Relaxed surfaces of HgCrO4 (Cmcm)

Miller indices refer to the conventional cell with roughly a = 5.7 Å, b = 8.8 Å, c = 7.1 Å. A slab's termination, or an adsorbate's site, needn't be the most stable one. Unless it was free, the lattice is the bulk crystal's, which may come from another functional.

A (112) slab (6 Cr, 6 Hg and 24 O atoms), relaxed in r2SCAN with the first 14 atoms held:
36
Lattice="5.2533 0 0 -0.9962 11.9667 0 0 0 23.5273" pbc="T T F"
O 2.35 6.986 10.004
O 4.035 4.58 10.659
O 0.025 7.883 10.993
O 2.729 1.68 11.157
Cr 1.582 7.377 11.369
O 0.911 11.106 11.389
Hg 2.129 3.855 11.764
Hg 4.257 9.838 11.764
O 2.35 8.571 12.138
Cr 2.675 0.333 12.158
O 1.528 6.03 12.371
O 3.236 11.794 12.534
O 0.222 3.131 12.869
O 1.907 0.724 13.523
O -0.389 10.784 6.746
O 2.735 11.702 7.914
Cr 4.236 11.15 8.134
O 4.736 5.742 8.328
O 3.935 3.115 8.415
Hg 2.469 1.655 8.72
Hg 4.392 7.714 8.769
O 0.842 0.4 8.907
O 4.17 9.72 9.143
Cr 4.74 4.318 9.242
O 1.022 3.841 9.551
O 3.232 3.869 13.978
Cr 4.767 3.391 14.284
O 4.344 9.957 14.391
O 3.397 7.314 14.631
Hg 1.773 6.057 14.808
Hg 4.123 11.963 14.761
O 0.318 4.594 15.115
O 4.771 1.966 15.198
Cr 4.26 8.531 15.406
O 0.5 7.972 15.647
O 3.617 8.906 16.785

A (112) slab (6 Cr, 6 Hg and 24 O atoms), relaxed in r2SCAN with the first 14 atoms held:
36
Lattice="5.2533 0 0 -0.9962 11.9667 0 0 0 23.5273" pbc="T T F"
O 2.35 6.986 8.752
O 4.035 4.58 9.407
O 0.025 7.883 9.742
O 2.729 1.68 9.905
Cr 1.582 7.377 10.118
O 0.911 11.106 10.137
Hg 2.129 3.855 10.512
Hg 4.257 9.838 10.512
Cr 2.675 0.333 10.906
O 2.35 8.571 10.886
O 1.528 6.03 11.119
O 3.236 11.794 11.282
O 0.222 3.131 11.617
O 1.907 0.724 12.271
O -0.433 10.791 5.495
O 2.71 11.688 6.712
Cr 4.221 11.15 6.897
O 4.735 5.741 7.076
O 3.927 3.12 7.159
Hg 2.464 1.661 7.467
Hg 4.394 7.712 7.521
O 0.835 0.406 7.65
O 4.182 9.718 7.904
Cr 4.738 4.318 7.989
O 1.018 3.836 8.296
O 3.239 3.874 12.728
Cr 4.773 3.392 13.035
O 4.331 9.959 13.119
O 3.421 7.304 13.374
Hg 4.12 11.965 13.503
Hg 1.793 6.049 13.556
O 4.776 1.969 13.948
O 0.33 4.59 13.864
Cr 4.293 8.528 14.127
O 0.55 7.989 14.312
O 3.693 8.886 15.529

A (112) slab with H added as an adsorbate (6 Cr, 1 H, 6 Hg and 24 O atoms, net moment 1 μB), relaxed in r2SCAN with the first 11 atoms held:
37
Lattice="5.2533 0 0 -0.9962 11.9667 0 0 0 23.5273" pbc="T T F"
O -0.433 10.791 5.496
O 2.71 11.688 6.714
Cr 4.221 11.15 6.899
O 4.735 5.741 7.078
O 3.927 3.12 7.161
Hg 2.464 1.661 7.469
Hg 4.394 7.712 7.523
O 0.835 0.406 7.652
O 4.182 9.718 7.906
Cr 4.738 4.318 7.991
O 1.018 3.836 8.297
O 2.13 7.12 8.596
O 4.043 4.611 9.405
O 2.72 1.76 9.949
O -0.046 7.863 9.962
Cr 1.555 7.358 10.081
O 0.956 11.144 10.194
Hg 2.134 3.848 10.47
Hg 4.302 9.818 10.451
O 2.394 8.523 10.818
Cr 2.842 0.347 10.859
O 3.439 11.805 10.888
O 1.634 5.935 10.987
O 0.293 3.005 11.583
O 2.37 0.632 12.383
O 3.18 3.424 12.855
O 4.186 9.899 12.986
H 2.754 2.568 13.054
Cr 4.971 3.263 13.064
O 3.322 7.225 13.312
Hg 4.229 11.876 13.424
Hg 1.714 5.992 13.551
O 0.256 4.598 13.946
O -0.003 1.834 13.993
Cr 4.17 8.49 14.033
O 0.433 7.992 14.24
O 3.561 8.883 15.422

A (112) slab with H added as an adsorbate (6 Cr, 1 H, 6 Hg and 24 O atoms, net moment 1 μB), relaxed in r2SCAN with the first 11 atoms held:
37
Lattice="5.2533 0 0 -0.9962 11.9667 0 0 0 23.5273" pbc="T T F"
O -0.433 10.791 5.496
O 2.71 11.688 6.714
Cr 4.221 11.15 6.899
O 4.735 5.741 7.078
O 3.927 3.12 7.161
Hg 2.464 1.661 7.469
Hg 4.394 7.712 7.523
O 0.835 0.406 7.652
O 4.182 9.718 7.906
Cr 4.738 4.318 7.991
O 1.018 3.836 8.297
O 2.133 7.123 8.598
O 4.041 4.612 9.399
O 2.645 1.751 9.979
O -0.037 7.847 9.972
Cr 1.557 7.336 10.084
O 0.902 11.11 10.09
Hg 2.129 3.813 10.5
Hg 4.274 9.807 10.452
Cr 2.743 0.298 10.844
O 2.402 8.484 10.85
O 3.346 11.769 10.921
O 1.622 5.894 10.968
O 0.201 3.027 11.593
O 2.198 0.499 12.341
O 3.246 3.765 12.769
Cr 4.787 3.301 13.021
O 4.41 9.908 13.012
O 3.383 7.216 13.358
Hg 4.126 11.894 13.38
Hg 1.816 5.923 13.507
O 0.34 4.528 13.836
O 4.828 1.869 13.92
Cr 4.227 8.506 14.051
O 0.358 8.017 14.678
O 3.187 9.132 15.328
H 2.36 8.633 15.427

A (112) slab with H added as an adsorbate (6 Cr, 1 H, 6 Hg and 24 O atoms, net moment 1 μB), relaxed in r2SCAN with the first 11 atoms held:
37
Lattice="5.2533 0 0 -0.9962 11.9667 0 0 0 23.5273" pbc="T T F"
O -0.433 10.791 5.496
O 2.71 11.688 6.714
Cr 4.221 11.15 6.899
O 4.735 5.741 7.078
O 3.927 3.12 7.161
Hg 2.464 1.661 7.469
Hg 4.394 7.712 7.523
O 0.835 0.406 7.652
O 4.182 9.718 7.906
Cr 4.738 4.318 7.991
O 1.018 3.836 8.297
O 2.13 7.121 8.596
O 4.042 4.612 9.4
O 2.638 1.744 9.989
O -0.046 7.833 9.962
Cr 1.549 7.329 10.08
O 0.89 11.105 10.1
Hg 2.135 3.81 10.5
Hg 4.272 9.788 10.471
O 2.384 8.484 10.848
Cr 2.736 0.29 10.852
O 3.338 11.762 10.92
O 1.617 5.885 10.961
O 0.206 3.019 11.586
O 2.198 0.484 12.355
O 3.263 3.755 12.771
Cr 4.805 3.297 13.018
O 4.335 9.913 13.012
O 3.423 7.187 13.27
Hg 4.111 11.896 13.385
Hg 1.805 5.959 13.491
O 0.368 4.52 13.823
O 4.858 1.867 13.928
Cr 4.024 8.544 14.106
O 0.406 7.926 14.571
H 1.035 8.582 14.905
O 3.264 8.974 15.417

A (112) slab (6 Cr, 6 Hg and 24 O atoms), relaxed in r2SCAN with the first 11 atoms held:
36
Lattice="5.2533 0 0 -0.9962 11.9667 0 0 0 23.5273" pbc="T T F"
O -0.433 10.791 5.496
O 2.71 11.688 6.714
Cr 4.221 11.15 6.899
O 4.735 5.741 7.078
O 3.927 3.12 7.161
Hg 2.464 1.661 7.469
Hg 4.394 7.712 7.523
O 0.835 0.406 7.652
O 4.182 9.718 7.906
Cr 4.738 4.318 7.991
O 1.018 3.836 8.297
O 2.155 7.065 8.564
O 4.043 4.605 9.401
O 0.021 7.805 9.945
O 2.48 1.771 10.01
Cr 1.605 7.329 10.05
O 0.756 11.108 10.177
Hg 2.101 3.84 10.521
Hg 4.234 9.824 10.468
O 2.452 8.534 10.755
Cr 2.599 0.335 10.904
O 1.699 5.918 10.986
O 3.194 11.849 10.962
O 0.144 3.076 11.635
O 2.076 0.555 12.406
O 3.214 3.832 12.827
O 4.147 9.972 13.002
Cr 4.75 3.353 13.069
O 3.345 7.29 13.314
Hg 4.004 11.953 13.426
Hg 1.764 6.006 13.523
O 0.331 4.564 13.874
O 4.782 1.92 13.978
Cr 4.217 8.54 14.018
O 0.494 8.049 14.117
O 3.684 8.881 15.451
